Relaxed point defects in Zn2Cd3Mg3S8 (R3m)

Each is one defect in a periodic cell, named by the atoms that it adds and removes. Nearby atoms may have rearranged, and its site needn't be the most stable one. Unless it was free, the lattice is the bulk crystal's, which may come from another functional.

S in place of one Mg atom (Cd12Mg11S33Zn8, charge +2), relaxed in r2SCAN+rVV10:
64
Lattice="-7.9961 -4.6166 6.5249 0 9.2331 6.5249 -7.9961 4.6166 -6.5249" pbc="T T T"
S -7.983 4.563 -4.155
Mg -9.983 5.734 -3.285
Mg -6.018 5.753 -3.271
Mg -8.139 2.327 -3.222
S -12.017 2.314 -0.968
S -8.024 9.223 -0.956
S -4.029 2.343 -0.913
S -8.015 2.254 -0.823
S -10.093 5.859 -0.845
S -5.869 5.863 -0.844
Cd -12.033 0.014 0
Cd -3.84 0.06 0.014
Zn -8.219 0.159 0.047
Cd -10.053 3.517 0.019
Cd -6.034 3.543 0.049
Cd -7.974 6.917 0
Zn -7.982 13.837 0.007
S -7.989 -0.007 2.339
S -3.819 6.858 2.3
S -12.014 6.909 2.354
S -12.012 -0.101 2.521
S -4.025 -0.075 2.489
S -1.913 3.448 2.521
S -14.032 3.463 2.527
S -9.929 3.512 2.53
S -6.049 3.518 2.547
S -10.097 10.418 2.51
S -8.086 6.892 2.567
S -6.012 10.187 2.693
Mg -9.989 1.154 3.219
Mg -6.008 1.171 3.226
Zn -15.971 4.587 3.223
Mg -12.001 4.617 3.238
Mg -3.954 4.598 3.213
Mg -13.981 8.071 3.248
Zn -7.985 4.593 3.278
Mg -10.114 8.116 3.251
Zn -11.762 -2.23 3.359
S -6.07 8.213 3.417
S -6.167 8.267 5.488
S -10.064 1.195 5.639
S -3.983 4.492 5.646
S -8.021 4.646 5.586
S -1.862 8.121 5.648
S -7.982 -2.465 5.665
S -5.88 1.218 5.65
S -11.959 4.473 5.683
S -14.099 8.079 5.718
S -9.914 8.155 5.671
Cd -13.975 5.684 6.442
Cd -9.931 -1.139 6.54
Cd -6.028 -1.127 6.536
Zn -11.936 2.284 6.51
Cd -7.978 2.295 6.522
Zn -4.007 2.309 6.516
Cd -5.973 5.69 6.494
Cd -10.025 5.808 6.543
Cd -2.024 5.779 6.523
S -7.941 2.209 9.034
S -5.947 5.809 8.996
S -10.023 5.779 9.056
Mg -9.918 3.425 9.741
Mg -7.976 6.928 9.762
Zn -4.03 6.931 9.761

S in place of one Mg atom (Cd12Mg11S33Zn8, charge -2), relaxed in r2SCAN+rVV10:
64
Lattice="-7.9961 -4.6166 6.5249 0 9.2331 6.5249 -7.9961 4.6166 -6.5249" pbc="T T T"
Zn -8.008 4.639 -6.488
S -8.042 4.611 -4.132
S -12.024 2.336 -0.937
S -4.002 2.347 -0.931
S -6.01 5.848 -0.946
S -8.019 9.258 -0.923
S -8.008 2.204 -0.817
S -10.125 5.853 -0.825
Cd -9.987 3.494 0
Cd -6.007 3.514 0.026
Zn -12.021 6.921 0.036
Cd -2.043 3.534 0.094
Cd -8.04 6.969 0.141
Cd -6.04 10.418 0.146
S -3.375 6.553 1.694
S -7.977 -0.018 2.376
S -12.022 6.956 2.393
S -12.023 -0.039 2.513
S -4.029 -0.043 2.548
S -14.097 3.517 2.502
S -9.981 3.5 2.517
S -6.076 3.536 2.549
S -1.991 3.48 2.614
S -8.002 6.888 2.583
S -10.076 10.429 2.569
S -5.97 10.399 2.59
Mg -9.976 1.138 3.108
Zn -4.029 -2.293 3.25
Mg -14.051 1.159 3.17
Mg -12.033 4.654 3.174
Zn -8.046 4.713 3.232
Mg -9.968 8.055 3.249
Zn -4.109 11.534 3.233
Mg -2.021 1.146 3.273
Mg -6.023 1.195 3.257
Zn -0.053 4.642 3.277
Mg -4.076 4.773 3.33
Mg -2.18 8.058 3.321
Mg -7.964 11.516 3.255
S -4.53 7.226 3.375
S -10.037 1.187 5.501
S -12.061 4.59 5.584
S -8.02 4.621 5.592
S -8.056 -2.407 5.708
S -5.946 1.259 5.703
S -9.914 8.146 5.701
S -14.123 8.158 5.7
S -6.152 8.177 5.654
S -4.03 4.466 5.769
S -1.889 8.186 5.759
Zn -12.056 2.346 6.095
Cd -6.058 -1.114 6.501
Cd -6.009 5.876 6.515
Cd -12.011 9.232 6.522
Zn -7.968 9.218 6.52
Cd -4.089 9.218 6.512
Cd -8.073 2.337 6.613
Cd -10.037 5.765 6.551
Cd -2.049 5.806 6.558
S -8.017 2.283 9.133
S -10.102 5.795 9.074
S -5.979 5.812 9.075
Mg -6.009 3.477 9.798
Mg -8.048 6.916 9.787

S in place of one Mg atom (Cd12Mg11S33Zn8, charge -4), loosely relaxed in r2SCAN+rVV10:
64
Lattice="-7.9961 -4.6166 6.5249 0 9.2331 6.5249 -7.9961 4.6166 -6.5249" pbc="T T T"
S -7.926 4.547 -4.092
Mg -9.926 5.708 -3.266
Mg -6.005 5.863 -3.209
S -7.847 9.169 -1.206
S -7.908 2.142 -0.908
S -3.909 2.298 -0.894
S -12.039 2.371 -0.857
S -10.08 5.822 -0.845
S -5.945 5.909 -0.752
Cd -12.019 0.007 0.037
Cd -9.885 3.436 -0.017
Cd -5.966 3.493 -0.049
Cd -1.943 3.429 0.097
Cd -14.013 3.524 0.094
Cd -5.942 10.22 0.118
Zn -7.977 13.78 0.071
Cd -9.708 10.204 0.272
Cd -8.042 6.972 0.379
S -8.035 8.94 1.955
S -3.973 6.912 2.341
S -12.164 7.118 2.321
S -7.904 -0.087 2.388
S -4.038 0.108 2.488
S -9.866 3.01 2.466
S -5.959 3.529 2.515
S -13.781 3.583 2.548
S -5.572 10.57 2.55
S -12.022 -0.008 2.568
S -1.835 3.451 2.568
S -9.165 6.042 2.644
S -10.349 10.775 2.731
Zn -15.805 4.635 3.104
Mg -11.415 4.851 3.107
Mg -7.871 11.203 3.096
Mg -6.023 1.225 3.238
Mg -3.876 4.698 3.241
Mg -9.997 8.293 3.181
Mg -7.943 -2.334 3.305
Zn -11.802 -2.22 3.276
Mg -9.944 0.851 3.309
Zn -8.007 4.291 3.346
Mg -2.096 8.049 3.293
Zn -4.217 -2.06 3.357
S -6.106 8.127 5.52
S -11.85 4.492 5.564
S -7.949 -2.468 5.74
S -10.069 1.144 5.706
S -5.89 1.242 5.663
S -3.84 4.54 5.69
S -7.865 4.587 5.663
S -14.091 8.079 5.717
S -9.89 8.206 5.705
S -1.856 8.038 5.753
Zn -3.975 2.361 6.522
Cd -9.927 5.809 6.495
Cd -5.831 5.881 6.499
Cd -4.043 9.12 6.456
Zn -7.887 9.181 6.488
Cd -8.002 2.293 6.57
Zn -11.951 2.35 6.576
S -8.044 2.289 9.052
S -9.914 5.785 9.06
S -5.966 5.84 9.054
Mg -6.09 3.522 9.814

S in place of one Mg atom (Cd12Mg11S33Zn8, charge +1, atomic moments summing to 0.7 μB), relaxed in r2SCAN+rVV10:
64
Lattice="-7.9961 -4.6166 6.5249 0 9.2331 6.5249 -7.9961 4.6166 -6.5249" pbc="T T T"
S -8.001 4.584 -4.173
Mg -8.145 2.353 -3.22
S -12.018 2.302 -0.973
S -3.973 2.371 -0.891
S -5.874 5.84 -0.889
S -10.121 5.859 -0.865
S -8 9.21 -0.928
S -8.038 2.265 -0.816
Zn -8.179 0.134 0.032
Cd -3.814 0.078 0.039
Cd -10.065 3.528 0.028
Cd -6.021 3.526 0.035
Cd -7.979 6.878 0.011
Cd -5.973 10.31 -0.011
S -7.991 -0.032 2.345
S -3.873 6.821 2.262
S -12.034 6.906 2.352
S -12.007 -0.107 2.505
S -4.003 -0.095 2.516
S -9.983 3.448 2.533
S -14.046 3.469 2.526
S -6.061 3.46 2.537
S -1.916 3.462 2.545
S -8.125 6.736 2.495
S -10.075 10.376 2.518
S -5.936 10.445 2.748
Mg -14.009 1.13 3.221
Mg -9.994 1.112 3.213
Mg -6.005 1.132 3.23
Mg -1.992 1.132 3.239
Zn -8.024 4.547 3.231
Mg -12.012 4.616 3.244
Mg -3.99 4.6 3.195
Mg -10.04 8.025 3.206
Zn -15.974 4.6 3.254
Zn -11.806 -2.255 3.351
S -6.047 8.48 3.535
S -10.046 1.207 5.626
S -3.993 4.505 5.64
S -8.005 4.645 5.564
S -9.897 8.142 5.646
S -1.863 8.11 5.632
S -6.123 8.399 5.622
S -7.977 -2.464 5.665
S -5.893 1.216 5.656
S -11.971 4.474 5.691
S -14.094 8.076 5.714
Cd -5.977 5.765 6.447
Cd -6.018 -1.13 6.536
Zn -11.948 2.259 6.492
Cd -7.978 2.319 6.537
Zn -4.019 2.319 6.514
Cd -10.013 5.796 6.54
Cd -2.013 5.769 6.526
Zn -15.982 9.212 6.511
Cd -12.003 9.228 6.509
Cd -9.901 -1.106 6.566
S -5.945 5.808 8.972
S -7.959 2.218 9.052
S -10.028 5.762 9.059
Mg -9.993 3.389 9.714
Mg -5.992 3.458 9.768
Mg -7.982 6.905 9.76
Zn -4.01 6.896 9.755

S in place of one Mg atom (Cd12Mg11S33Zn8, charge -1, atomic moments summing to 0.7 μB), relaxed in r2SCAN+rVV10:
64
Lattice="-7.9961 -4.6166 6.5249 0 9.2331 6.5249 -7.9961 4.6166 -6.5249" pbc="T T T"
Zn -8.003 4.624 -6.497
S -8.032 4.582 -4.139
S -4.003 2.336 -0.951
S -12.023 2.33 -0.94
S -5.994 5.839 -0.926
S -8.011 9.249 -0.935
S -8.023 2.206 -0.835
S -10.118 5.87 -0.843
Cd -12.022 0 0
Zn -8.02 0.014 0.007
Cd -4.074 0.005 0.017
Cd -9.999 3.507 -0.01
Cd -6.016 3.486 0
Cd -2.027 3.495 0.052
Cd -8.038 6.965 0.134
Cd -6.028 10.401 0.13
S -3.559 6.688 1.888
S -7.999 -0.005 2.384
S -12.008 6.961 2.372
S -12.027 -0.044 2.521
S -14.099 3.515 2.508
S -9.99 3.496 2.512
S -6.102 3.512 2.522
S -4.019 -0.05 2.556
S -1.997 3.503 2.572
S -7.951 6.883 2.582
S -5.923 10.324 2.586
S -10.062 10.417 2.557
Mg -9.995 1.146 3.157
Mg -14.055 1.155 3.175
Mg -6.023 1.176 3.249
Mg -12.035 4.658 3.174
Zn -8.062 4.698 3.214
Mg -9.944 8.048 3.235
Mg -7.943 11.474 3.243
Zn -4.089 11.535 3.221
Mg -8.023 -2.305 3.256
Mg -2.007 1.149 3.254
Zn -0.048 4.644 3.269
Mg -4.103 4.665 3.29
Mg -2.099 8.138 3.313
S -4.667 7.33 3.562
S -10.066 1.204 5.58
S -12.038 4.566 5.602
S -8.012 4.625 5.57
S -8.036 -2.422 5.699
S -5.933 1.259 5.691
S -4.026 4.506 5.724
S -14.124 8.136 5.693
S -9.923 8.154 5.685
S -6.163 8.193 5.71
S -1.906 8.175 5.74
Zn -12.047 2.325 6.077
Cd -6.047 -1.112 6.508
Zn -4.017 2.322 6.536
Cd -10.016 5.781 6.53
Cd -6.023 5.861 6.53
Cd -8.038 2.35 6.594
Cd -2.023 5.796 6.561
S -8.032 2.283 9.11
S -10.082 5.827 9.052
S -5.965 5.807 9.073
Mg -6.003 3.469 9.786
Zn -4.01 6.929 9.778

S in place of one Mg atom (Cd12Mg11S33Zn8, charge -3, atomic moments summing to 0.7 μB), relaxed in r2SCAN+rVV10:
64
Lattice="-7.9961 -4.6166 6.5249 0 9.2331 6.5249 -7.9961 4.6166 -6.5249" pbc="T T T"
Zn -7.971 4.591 -6.445
S -7.965 4.51 -4.099
Mg -9.924 5.723 -3.257
Mg -6.038 5.794 -3.224
S -7.947 9.262 -0.989
S -7.965 2.142 -0.899
S -3.939 2.339 -0.909
S -11.961 2.363 -0.932
S -10.01 5.907 -0.857
S -5.923 5.909 -0.78
Cd -6.022 3.499 -0.057
Cd -11.982 0.029 0.032
Cd -9.883 3.546 -0.015
Zn -11.918 6.954 0.007
Cd -9.951 10.403 0.014
Cd -13.957 3.487 0.079
Cd -1.943 3.462 0.084
Cd -7.865 7.096 0.427
S -3.98 6.919 2.338
S -12.103 7.062 2.349
S -7.929 -0.057 2.414
S -5.669 10.632 2.436
S -3.989 0.019 2.533
S -9.955 3.114 2.478
S -5.99 3.46 2.499
S -9.028 6.068 2.461
S -7.486 8.564 2.55
S -10.235 10.562 2.512
S -12.025 -0.023 2.557
S -13.918 3.544 2.58
S -1.879 3.467 2.576
Mg -11.685 4.745 3.13
Mg -7.912 11.142 3.139
Zn -15.913 4.618 3.247
Mg -3.951 4.691 3.199
Mg -2.095 8.067 3.238
Mg -9.865 8.209 3.215
Mg -7.947 -2.325 3.299
Zn -11.841 -2.246 3.28
Zn -4.095 -2.204 3.265
Mg -9.969 0.923 3.3
Mg -5.984 1.162 3.269
Zn -8.006 4.296 3.333
S -11.894 4.49 5.58
S -3.96 4.512 5.641
S -7.919 4.56 5.643
S -6.079 8.171 5.595
S -7.945 -2.438 5.739
S -10.056 1.179 5.703
S -5.853 1.223 5.698
S -14.082 8.173 5.669
S -9.874 8.19 5.706
S -1.878 8.181 5.687
Cd -13.892 5.758 6.522
Cd -9.953 5.803 6.491
Cd -5.914 5.892 6.474
Zn -7.889 9.191 6.527
Cd -4.057 9.197 6.516
Zn -11.949 2.329 6.581
Cd -7.966 2.265 6.602
S -9.947 5.807 9.045
S -5.961 5.829 9.03
S -8.031 2.257 9.1
Mg -6.053 3.51 9.769

S in place of one Cd atom (Cd11Mg12S33Zn8, charge +2), loosely relaxed in r2SCAN+rVV10:
64
Lattice="-7.9961 -4.6166 6.5249 0 9.2331 6.5249 -7.9961 4.6166 -6.5249" pbc="T T T"
S -7.973 4.634 -4.164
Mg -8.001 2.337 -3.289
Mg -6.006 5.79 -3.236
Zn -7.978 9.224 -3.231
S -12.218 2.497 -0.982
S -3.953 2.342 -0.946
S -10.085 5.825 -0.884
S -8.016 9.249 -0.904
S -8.049 2.193 -0.847
S -5.891 5.812 -0.802
Cd -6.01 3.443 0.03
Cd -7.97 6.931 0.042
Zn -4.009 6.92 0.043
Cd -5.983 10.399 0.035
Zn -7.951 13.804 0.032
Cd -12.04 -0.04 0.071
Cd -9.906 3.555 0.094
Zn -11.822 6.947 0.097
S -8.027 -0.001 2.336
S -11.988 6.903 2.392
S -3.995 6.904 2.404
S -12.012 -0.045 2.549
S -3.982 -0.032 2.48
S -1.918 3.498 2.533
S -6.058 3.446 2.574
S -14.033 3.523 2.637
S -9.953 3.487 2.565
S -8.012 6.843 2.559
S -10.088 10.438 2.566
S -5.955 10.426 2.554
Mg -6.024 1.089 3.124
Mg -9.999 1.142 3.238
Mg -1.965 1.163 3.197
Mg -3.991 4.596 3.233
Mg -5.993 8.069 3.232
Mg -11.987 4.618 3.315
Zn -7.993 4.604 3.263
Mg -10.005 8.075 3.254
S -7.873 -2.369 5.614
S -7.981 4.542 5.595
S -14.088 8.153 5.649
S -5.881 0.873 5.698
S -10.116 1.212 5.665
S -4.025 4.426 5.685
S -11.986 4.491 5.737
S -6.122 8.147 5.672
S -9.939 8.183 5.689
S -1.863 8.175 5.684
S -5.898 -1.17 6.329
Cd -9.989 5.786 6.542
Cd -5.995 5.782 6.488
Cd -2.039 5.791 6.544
Zn -8.015 9.239 6.501
Cd -4.006 9.244 6.465
Cd -9.95 -1.115 6.559
Cd -8.068 2.258 6.601
S -5.953 5.788 9.021
S -7.983 2.228 9.079
S -10.055 5.803 9.075
Zn -4.046 6.967 9.523
Mg -5.984 3.448 9.742
Mg -8.001 6.94 9.656
Mg -10 3.45 9.765
Zn -12.007 6.93 9.773

S in place of one Cd atom (Cd11Mg12S33Zn8, charge +1, atomic moments summing to 0.7 μB), loosely relaxed in r2SCAN+rVV10:
64
Lattice="-7.9961 -4.6166 6.5249 0 9.2331 6.5249 -7.9961 4.6166 -6.5249" pbc="T T T"
S -8.006 4.586 -4.141
Mg -6.039 5.787 -3.275
Zn -7.99 9.204 -3.241
S -3.997 2.336 -0.964
S -12.044 2.567 -1.029
S -10.033 5.855 -0.855
S -8.002 9.263 -0.908
S -8.036 2.168 -0.827
S -5.868 5.818 -0.831
Cd -12.066 0.042 0.048
Zn -8.025 -0.014 0.021
Cd -1.96 3.443 0.044
Cd -6.018 3.461 0.008
Zn -3.981 6.913 0.023
Cd -7.92 6.954 0.045
Zn -8.027 13.815 0.025
Cd -9.867 3.57 0.113
Zn -11.829 6.951 0.09
S -8.024 -0.035 2.384
S -11.99 6.897 2.401
S -4.004 6.905 2.388
S -12.018 -0.039 2.536
S -3.979 -0.034 2.454
S -6.074 3.471 2.548
S -5.961 10.413 2.545
S -14.089 3.491 2.592
S -9.967 3.483 2.585
S -1.958 3.499 2.558
S -8.009 6.844 2.566
S -10.087 10.411 2.569
Mg -6.012 1.112 3.099
Mg -1.971 1.158 3.221
Mg -4.012 4.607 3.247
Mg -13.981 8.068 3.242
Mg -5.992 8.066 3.244
Mg -9.999 1.131 3.257
Mg -12.055 4.584 3.275
Zn -8.007 4.604 3.275
Mg -10.011 8.06 3.271
Mg -8.009 11.538 3.254
S -5.716 1.079 5.622
S -7.979 4.542 5.605
S -8.043 -2.51 5.676
S -10.084 1.184 5.688
S -4.038 4.446 5.696
S -11.988 4.48 5.707
S -6.14 8.138 5.682
S -1.903 8.099 5.666
S -14.101 8.164 5.673
S -9.96 8.195 5.706
S -5.713 -0.978 6.164
Cd -4.001 9.235 6.441
Cd -13.961 5.796 6.548
Cd -10.001 5.785 6.522
Cd -6.004 5.786 6.54
Cd -8.004 2.229 6.578
Cd -2.04 5.753 6.559
S -10.077 5.787 9.042
S -7.978 2.224 9.067
S -5.962 5.8 9.063
Zn -4.034 6.966 9.589
Mg -10.002 3.442 9.752
Zn -12.011 6.928 9.757
Mg -8.039 6.898 9.786

S in place of one Zn atom (Cd12Mg12S33Zn7, charge +2), loosely relaxed in r2SCAN+rVV10:
64
Lattice="-7.9961 -4.6166 6.5249 0 9.2331 6.5249 -7.9961 4.6166 -6.5249" pbc="T T T"
S -8 4.64 -3.816
Mg -7.997 2.319 -3.186
Mg -10.005 5.776 -3.18
Mg -5.991 5.774 -3.182
S -12.002 2.315 -0.992
S -3.989 2.315 -0.994
S -7.996 9.251 -0.975
S -7.996 2.142 -0.77
S -10.13 5.851 -0.768
S -5.863 5.85 -0.769
Cd -9.966 3.477 0.025
Cd -6.024 3.477 0.024
Zn -12.008 6.936 0.03
Cd -7.996 6.919 0.028
Zn -3.983 6.932 0.031
Cd -11.935 0.069 0.054
Cd -4.07 0.075 0.06
Cd -13.87 3.518 0.095
Cd -2.116 3.51 0.094
Cd -9.977 10.335 0.058
Cd -6.012 10.34 0.051
S -7.997 -0.025 2.404
S -11.988 6.916 2.393
S -4.002 6.918 2.394
S -12.017 -0.058 2.53
S -3.979 -0.059 2.534
S -9.947 3.478 2.544
S -6.045 3.479 2.543
S -7.996 6.862 2.544
S -10.033 10.436 2.539
S -5.963 10.436 2.535
S -14.053 3.482 2.557
S -1.942 3.482 2.556
Mg -9.993 1.14 3.233
Mg -6.003 1.142 3.233
Zn -7.996 4.61 3.227
Mg -9.993 8.08 3.233
Mg -5.999 8.081 3.231
Mg -11.984 4.615 3.253
Mg -4.009 4.616 3.252
S -7.997 -2.665 5.649
S -7.997 4.626 5.562
S -14.183 8.197 5.562
S -1.793 8.211 5.571
S -10.09 1.195 5.673
S -5.903 1.201 5.672
S -12.012 4.505 5.689
S -3.98 4.51 5.688
S -9.912 8.154 5.672
S -6.082 8.151 5.671
Cd -7.998 2.314 6.491
Cd -10.011 5.789 6.483
Cd -5.985 5.787 6.487
Zn -7.997 9.204 6.557
S -7.997 2.224 9.016
S -10.072 5.811 9.016
S -5.924 5.81 9.019
Mg -9.991 3.465 9.572
Mg -5.999 3.461 9.573
Mg -7.998 6.889 9.593
Zn -12.014 6.935 9.722
Zn -3.983 6.934 9.726
Zn -7.998 -0.004 9.751
S -7.999 4.595 12.845

S in place of one Zn atom (Cd12Mg12S33Zn7, charge +1, atomic moments summing to 0.7 μB), relaxed in r2SCAN+rVV10:
64
Lattice="-7.9961 -4.6166 6.5249 0 9.2331 6.5249 -7.9961 4.6166 -6.5249" pbc="T T T"
S -7.995 4.61 -3.918
Mg -7.995 2.327 -3.216
Mg -9.968 5.747 -3.219
Mg -6.022 5.747 -3.22
S -11.988 2.327 -0.963
S -4.009 2.331 -0.964
S -7.996 9.285 -0.944
S -7.998 2.152 -0.788
S -10.112 5.857 -0.799
S -5.881 5.859 -0.799
Zn -7.994 -0.017 0.025
Cd -9.96 3.495 0.022
Cd -6.038 3.498 0.021
Zn -12.002 6.92 0.011
Cd -7.997 6.948 0.02
Zn -3.989 6.918 0.013
Cd -10.002 10.393 0.046
Cd -5.982 10.389 0.046
Cd -11.884 0.064 0.08
Cd -4.117 0.076 0.087
Cd -13.922 3.476 0.086
Cd -2.08 3.485 0.091
S -7.995 -0.008 2.393
S -11.971 6.896 2.364
S -4.017 6.897 2.369
S -9.94 3.481 2.545
S -6.051 3.481 2.544
S -7.996 6.857 2.539
S -10.042 10.425 2.544
S -5.951 10.42 2.545
S -11.994 -0.056 2.564
S -3.997 -0.057 2.567
S -14.059 3.479 2.564
S -1.935 3.479 2.567
Zn -7.996 4.613 3.243
Mg -9.997 8.073 3.232
Mg -5.995 8.071 3.233
Mg -9.982 1.147 3.256
Mg -6.01 1.148 3.257
Mg -11.988 4.607 3.25
Mg -4.005 4.607 3.253
S -8.013 -2.522 5.608
S -7.995 4.616 5.574
S -13.94 8.15 5.577
S -2.034 8.18 5.576
S -10.079 1.192 5.692
S -5.912 1.189 5.693
S -12.004 4.486 5.685
S -3.984 4.494 5.687
S -9.875 8.141 5.669
S -6.111 8.137 5.672
Cd -7.995 2.313 6.541
Cd -10.015 5.78 6.497
Cd -5.979 5.777 6.506
S -10.069 5.803 9.026
S -5.927 5.8 9.033
S -7.995 2.25 9.065
Mg -5.955 3.447 9.65
Mg -10.032 3.453 9.637
Mg -7.998 6.906 9.619
Zn -7.997 0.009 9.779
Zn -12.008 6.928 9.75
Zn -3.988 6.927 9.754
S -8.018 4.617 12.553

Mg in place of one S atom (Cd12Mg13S31Zn8, charge +2), relaxed in r2SCAN+rVV10:
64
Lattice="-7.9961 -4.6166 6.5249 0 9.2331 6.5249 -7.9961 4.6166 -6.5249" pbc="T T T"
Zn -7.996 4.631 -6.466
S -7.996 4.632 -4.104
S -12.054 2.293 -0.942
S -3.937 2.292 -0.944
S -7.995 9.331 -0.931
S -7.995 2.156 -0.843
S -10.139 5.832 -0.827
S -5.852 5.833 -0.826
Cd -7.996 6.962 -0.25
Cd -10.028 3.432 -0.063
Cd -5.961 3.433 -0.064
Zn -7.997 0.017 0.035
Cd -12.028 -0.01 0.052
Cd -3.964 -0.009 0.051
S -7.996 -0.039 2.372
S -12.043 6.913 2.361
S -3.948 6.912 2.36
S -9.964 3.479 2.501
S -6.026 3.479 2.5
S -7.996 6.874 2.507
S -10.064 10.445 2.544
S -5.927 10.444 2.545
S -11.954 -0.067 2.552
S -4.037 -0.066 2.551
S -14.036 3.51 2.575
S -1.954 3.51 2.574
Zn -7.995 4.533 2.601
Mg -13.977 1.153 3.241
Mg -2.014 1.153 3.241
Mg -10.157 8.144 3.202
Mg -5.835 8.142 3.2
Mg -7.995 11.559 3.235
Mg -7.996 -2.32 3.323
Mg -9.95 1.126 3.263
Mg -6.041 1.126 3.262
Mg -12 4.647 3.281
Mg -3.99 4.646 3.28
Mg -14.012 8.048 3.316
Mg -1.98 8.048 3.317
Mg -7.998 6.679 4.892
S -7.996 -2.417 5.748
S -9.997 1.325 5.69
S -5.993 1.324 5.689
S -11.837 4.519 5.721
S -4.152 4.518 5.72
S -9.86 7.958 5.689
S -6.132 7.956 5.688
S -14.103 8.124 5.734
S -1.889 8.125 5.734
Zn -11.946 2.32 6.512
Zn -4.044 2.319 6.512
Cd -7.994 2.661 6.507
Cd -13.881 5.76 6.545
Cd -2.108 5.76 6.544
Cd -9.948 -1.057 6.573
Cd -6.044 -1.057 6.573
Cd -9.632 5.308 6.704
Cd -6.351 5.318 6.703
S -7.996 2.273 9.027
S -10.03 5.768 9.123
S -5.96 5.768 9.124
Zn -7.995 0.029 9.762
Zn -11.97 6.925 9.771
Zn -4.021 6.926 9.773

Mg in place of one S atom (Cd12Mg13S31Zn8, charge +4), loosely relaxed in r2SCAN+rVV10:
64
Lattice="-7.9961 -4.6166 6.5249 0 9.2331 6.5249 -7.9961 4.6166 -6.5249" pbc="T T T"
Zn -7.994 4.615 -6.491
S -7.995 4.62 -4.145
Mg -9.988 5.749 -3.283
Mg -6.002 5.747 -3.283
Zn -7.996 9.167 -3.262
Zn -11.968 2.32 -3.212
Zn -4.022 2.321 -3.21
S -7.997 2.187 -0.877
S -11.977 2.284 -0.92
S -4.015 2.288 -0.918
S -7.998 9.217 -0.938
S -10.134 5.808 -0.832
S -5.856 5.804 -0.831
Cd -7.994 6.874 -0.225
Cd -6.003 3.448 -0.013
Cd -14.001 3.451 0.018
Cd -9.992 3.451 -0.015
Cd -1.991 3.456 0.016
Zn -12.01 6.897 0.01
Zn -3.981 6.895 0.008
Cd -9.984 10.371 -0.015
Cd -6.013 10.375 -0.018
Cd -12.167 0.056 0.099
Zn -7.996 0.143 0.099
Cd -3.816 0.059 0.099
S -12.042 6.91 2.341
S -3.947 6.911 2.339
S -7.995 -0.009 2.377
S -14.052 3.469 2.531
S -9.967 3.483 2.537
S -6.026 3.482 2.538
S -1.94 3.471 2.53
S -10.066 10.449 2.507
S -5.924 10.452 2.504
S -11.967 -0.089 2.56
S -4.021 -0.089 2.561
Zn -7.996 4.513 2.567
S -7.994 6.846 2.563
Mg -10.157 8.146 3.117
Mg -5.832 8.15 3.112
Mg -9.972 1.127 3.237
Mg -6.017 1.126 3.237
Mg -12.042 4.635 3.194
Mg -3.951 4.635 3.191
Mg -7.996 11.566 3.199
Mg -7.997 -2.266 3.313
Mg -13.996 8.038 3.261
Mg -1.994 8.036 3.263
Mg -7.991 6.842 4.936
S -11.996 4.442 5.63
S -4.001 4.443 5.627
S -7.997 -2.443 5.714
S -10.097 1.228 5.656
S -5.892 1.224 5.657
S -14.116 8.11 5.677
S -9.868 8.076 5.657
S -6.117 8.083 5.654
S -1.871 8.106 5.679
Cd -7.994 1.82 6.731
Cd -10.622 5.976 6.867
Cd -5.372 5.985 6.864
S -7.994 2.212 9.124
S -10.038 5.793 9.19
S -5.954 5.797 9.189

Mg in place of one S atom (Cd12Mg13S31Zn8, charge -2), relaxed in r2SCAN+rVV10:
64
Lattice="-7.9961 -4.6166 6.5249 0 9.2331 6.5249 -7.9961 4.6166 -6.5249" pbc="T T T"
S -7.995 4.593 -4.136
Mg -6.009 5.759 -3.286
Zn -4.034 2.312 -3.204
Zn -7.983 9.235 -3.215
S -3.974 2.283 -0.898
S -11.959 2.368 -0.939
S -10.072 5.869 -0.858
S -5.843 5.901 -0.872
S -7.979 9.347 -0.902
S -7.991 2.207 -0.847
Cd -5.985 3.516 -0.116
Cd -7.97 7.008 -0.074
Cd -12.033 0.068 0.028
Cd -13.993 3.467 0.036
Cd -9.951 3.524 0.047
S -7.987 -0.013 2.373
S -5.8 3.387 2.358
S -11.977 6.92 2.372
S -3.973 6.92 2.389
S -7.955 6.974 2.394
S -3.983 -0.104 2.531
S -1.89 3.484 2.548
S -10.059 10.398 2.537
S -5.93 10.417 2.532
S -12.021 -0.083 2.556
S -14.063 3.477 2.566
S -10.004 3.45 2.61
Mg -2.009 1.129 3.23
Mg -12.053 4.637 3.25
Mg -8.016 11.512 3.234
Mg -9.998 1.077 3.259
Mg -5.978 1.123 3.257
Mg -3.926 4.612 3.31
Mg -9.971 8.057 3.257
Mg -5.977 8.08 3.297
Zn -7.306 4.866 3.393
Mg -9.287 3.982 4.976
S -7.977 -2.441 5.725
S -5.807 1.152 5.683
S -9.997 1.296 5.7
S -11.755 4.545 5.704
S -4.209 4.547 5.726
S -6.154 7.984 5.709
S -1.925 8.116 5.722
S -14.091 8.155 5.69
S -9.958 8.285 5.675
Cd -6.953 5.32 5.925
Cd -9.97 -1.094 6.529
Zn -11.931 2.324 6.534
Zn -3.992 2.366 6.494
Cd -2.158 5.735 6.541
Cd -13.859 5.79 6.526
Cd -4.107 9.145 6.525
Zn -7.968 9.21 6.482
Zn -0.028 9.204 6.528
Cd -7.695 2.641 6.677
Cd -9.396 6.043 6.879
S -5.93 5.796 8.939
S -7.95 2.212 9.195
S -10.077 5.833 9.308
Mg -9.964 3.451 9.797
Mg -5.961 3.534 9.754
Mg -7.905 6.893 9.787
Zn -4.063 6.864 9.756
